Relaxed surfaces of Mo3Se4 (R-3)

Miller indices refer to the conventional cell with roughly a = 9.6 Å, c = 11.2 Å. A slab's termination, or an adsorbate's site, needn't be the most stable one. Unless it was free, the lattice is the bulk crystal's, which may come from another functional.

A (10-11) slab with NH2 added as an adsorbate (H2Mo12NSe16), relaxed in r2SCAN with the first 18 atoms held:
31
Lattice="6.7755 0 0 -0.2117 6.7722 0 0 0 26.4236" pbc="T T F"
Se 4.656 2.395 6.036
Se 1.215 1.3 6.638
Mo 2.497 3.442 6.842
Se 3.761 5.653 6.976
Se 0.42 4.669 7.694
Mo 3.379 1.278 8.006
Mo 4.787 3.602 8.274
Mo 1.196 2.468 8.901
Mo 2.553 4.809 9.143
Se 5.544 1.418 9.383
Se 2.235 0.447 10.182
Mo 3.485 2.67 10.407
Se 4.746 4.882 10.455
Se 1.236 3.754 11.099
Se 4.481 2.144 12.824
Se 0.971 1.017 13.469
Mo 2.232 3.228 13.516
Se 3.482 5.451 13.741
Se 0.227 4.524 14.552
Mo 3.118 1.065 14.768
Mo 4.615 3.512 14.985
Mo 0.942 2.29 15.62
Se 5.312 1.235 16
Mo 2.389 4.708 15.957
Se 2.041 0.308 17.009
Se 4.607 4.844 17.133
Mo 3.426 2.581 17.207
Se 1.107 3.467 17.817
N 4.326 2.323 18.938
H 4.389 1.414 19.382
H 4.898 2.993 19.432

A (10-11) slab with NH2 added as an adsorbate (H2Mo12NSe16), relaxed in r2SCAN with the first 18 atoms held:
31
Lattice="6.7755 0 0 -0.2117 6.7722 0 0 0 26.4236" pbc="T T F"
Se 4.656 2.395 6.036
Se 1.215 1.3 6.638
Mo 2.497 3.442 6.842
Se 3.761 5.653 6.976
Se 0.42 4.669 7.694
Mo 3.379 1.278 8.006
Mo 4.787 3.602 8.274
Mo 1.196 2.468 8.901
Mo 2.553 4.809 9.143
Se 5.544 1.418 9.383
Se 2.235 0.447 10.182
Mo 3.485 2.67 10.407
Se 4.746 4.882 10.455
Se 1.236 3.754 11.099
Se 4.481 2.144 12.824
Se 0.971 1.017 13.469
Mo 2.232 3.228 13.516
Se 3.482 5.451 13.741
Se 0.188 4.472 14.54
Mo 3.158 1.085 14.8
Mo 4.529 3.434 15.041
Mo 0.981 2.275 15.678
Mo 2.341 4.589 15.937
Se 5.416 1.154 16.011
Se 1.943 0.23 16.981
Mo 3.234 2.409 17.141
Se 4.512 4.561 17.338
Se 1.128 3.497 17.938
N 4.939 1.331 17.983
H 4.88 0.365 18.296
H 5.754 1.79 18.382
